Relaxed crystal structures

YF3 (Pnma), relaxed in r2SCAN+rVV10:
{"group": "Pnma", "cell": {"a": 6.374, "b": 6.837, "c": 4.341}, "sites": [["Y", "4c", 0.1308, 0.25, 0.0634], ["F", "4c", 0.4783, 0.25, 0.9144], ["F", "8d", 0.166, 0.5632, 0.8827]]}

PbY2F8 (C2/m), relaxed in r2SCAN+rVV10:
{"group": "C2/m", "cell": {"a": 6.887, "b": 10.255, "c": 4.209, "beta": 101.73}, "sites": [["Pb", "2a", 0, 0, 0], ["Y", "4h", 0.5, 0.1781, 0.5], ["F", "8j", 0.1896, 0.1363, 0.5735], ["F", "4i", 0.3823, 0, 0.2075], ["F", "4g", 0, 0.2497, 0]]}

RbY3F10 (Fm-3m), relaxed in r2SCAN+rVV10:
{"group": "Fm-3m", "cell": {"a": 11.539}, "sites": [["Rb", "8c", 0.25, 0.25, 0.25], ["Y", "24e", 0.2399, 0, 0], ["F", "48i", 0.5, 0.166, 0.166], ["F", "32f", 0.1109, 0.1109, 0.1109]]}

CsY3F10 (Fm-3m), relaxed in r2SCAN+rVV10:
{"group": "Fm-3m", "cell": {"a": 11.63}, "sites": [["Cs", "8c", 0.25, 0.25, 0.25], ["Y", "24e", 0.2399, 0, 0], ["F", "48i", 0.5, 0.165, 0.165], ["F", "32f", 0.1088, 0.1088, 0.1088]]}

K2NaYF6 (P21/c), relaxed in r2SCAN+rVV10:
{"group": "P2_1/n", "cell": {"a": 6.055, "b": 6.156, "c": 8.584, "beta": 90.46}, "sites": [["Y", "2a", 0, 0, 0], ["Na", "2d", 0, 0, 0.5], ["K", "4e", 0.5111, 0.9576, 0.2488], ["F", "4e", 0.0822, 0.0263, 0.2447], ["F", "4e", 0.7144, 0.2029, 0.0412], ["F", "4e", 0.2011, 0.2838, 0.9551]]}

CsLaY2F10 (I4/mmm), relaxed in r2SCAN+rVV10:
{"group": "I4/mmm", "cell": {"a": 8.253, "c": 12.248}, "sites": [["Cs", "4d", 0, 0.5, 0.25], ["La", "4e", 0, 0, 0.2425], ["Y", "8h", 0.2383, 0.2383, 0], ["F", "16n", 0, 0.2237, 0.1033], ["F", "8j", 0.1788, 0.5, 0], ["F", "16m", 0.3257, 0.3257, 0.1609]]}

BaCaY2F10 (I4/mmm), relaxed in r2SCAN+rVV10:
{"group": "I4/mmm", "cell": {"a": 8.125, "c": 11.569}, "sites": [["Ba", "4d", 0, 0.5, 0.25], ["Ca", "4e", 0, 0, 0.2422], ["Y", "8h", 0.2381, 0.2381, 0], ["F", "16n", 0, 0.2315, 0.1117], ["F", "8j", 0.1615, 0.5, 0], ["F", "16m", 0.3277, 0.3277, 0.1651]]}

SrCaY2F10 (I4/mmm), relaxed in r2SCAN+rVV10:
{"group": "I4/mmm", "cell": {"a": 8.079, "c": 11.417}, "sites": [["Sr", "4d", 0, 0.5, 0.25], ["Ca", "4e", 0, 0, 0.242], ["Y", "8h", 0.2387, 0.2387, 0], ["F", "16n", 0, 0.2381, 0.115], ["F", "8j", 0.1606, 0.5, 0], ["F", "16m", 0.3279, 0.3279, 0.166]]}

BaCaY2F10 (Cmc21), relaxed in r2SCAN+rVV10:
{"group": "Cmc2_1", "cell": {"a": 8.104, "b": 14.208, "c": 13.278}, "sites": [["Ba", "4a", 0, -0.0044, 0], ["Ba", "4a", 0, 0.6581, 0.2667], ["Ca", "4a", 0, 0.8269, 0.7729], ["Ca", "4a", 0, 0.504, 1.0157], ["Y", "8b", 0.2643, 0.0896, 0.7739], ["Y", "8b", 0.7396, 0.2454, 1.0141], ["F", "4a", 0, 0.669, 0.0652], ["F", "4a", 0, 0.6658, 0.7262], ["F", "4a", 0, 0.8872, 0.3127], ["F", "8b", 0.1668, 0.0493, 0.3182], ["F", "4a", 0, 0.8151, 0.9521], ["F", "8b", 0.2697, 0.0929, 0.9499], ["F", "4a", 0, 0.7845, 0.4791], ["F", "8b", 0.3282, 0.1149, 0.4746], ["F", "4a", 0, 0.5162, 0.8356], ["F", "8b", 0.7374, 0.2423, 0.8376], ["F", "8b", 0.1616, 0.1653, 0.6428], ["F", "8b", 0.6719, -0.0012, 0.6484], ["F", "8b", 0.1799, 0.8326, 0.6455]]}

BaCaY2F10 (Cc), relaxed in r2SCAN+rVV10:
{"group": "Cc", "cell": {"a": 8.101, "b": 14.143, "c": 13.286, "beta": 90.28}, "sites": [["Ba", "4a", 0, 0.9975, 0], ["Ba", "4a", -0.0027, 0.6613, 0.2758], ["Ca", "4a", 0.0061, 0.8277, 0.7696], ["Ca", "4a", -0.0173, 0.5041, 0.0157], ["Y", "4a", 0.2587, 0.0932, 0.7715], ["Y", "4a", 0.7288, 0.0853, 0.7712], ["Y", "4a", 0.7448, 0.2369, 0.0138], ["Y", "4a", 0.2677, 0.2521, 0.0134], ["F", "4a", 0.0008, 0.6675, 0.0633], ["F", "4a", -0.0029, 0.6652, 0.7183], ["F", "4a", -0.0047, 0.8857, 0.309], ["F", "4a", 0.1709, 0.0489, 0.3159], ["F", "4a", 0.8314, 0.0519, 0.313], ["F", "4a", 0.0065, 0.8158, 0.9526], ["F", "4a", 0.2642, 0.0974, 0.949], ["F", "4a", 0.7258, 0.0879, 0.9467], ["F", "4a", 0.0088, 0.7799, 0.4725], ["F", "4a", 0.3253, 0.1215, 0.4738], ["F", "4a", 0.6641, 0.1108, 0.4706], ["F", "4a", -0.0115, 0.5192, 0.8367], ["F", "4a", 0.7321, 0.2364, 0.838], ["F", "4a", 0.2728, 0.2457, 0.8379], ["F", "4a", 0.17, 0.1958, 0.6557], ["F", "4a", 0.8445, 0.1386, 0.6311], ["F", "4a", 0.6201, 0.9896, 0.66], ["F", "4a", 0.2679, 1.0107, 0.6327], ["F", "4a", 0.21, 0.8162, 0.6545], ["F", "4a", 0.8639, 0.8568, 0.6264]]}
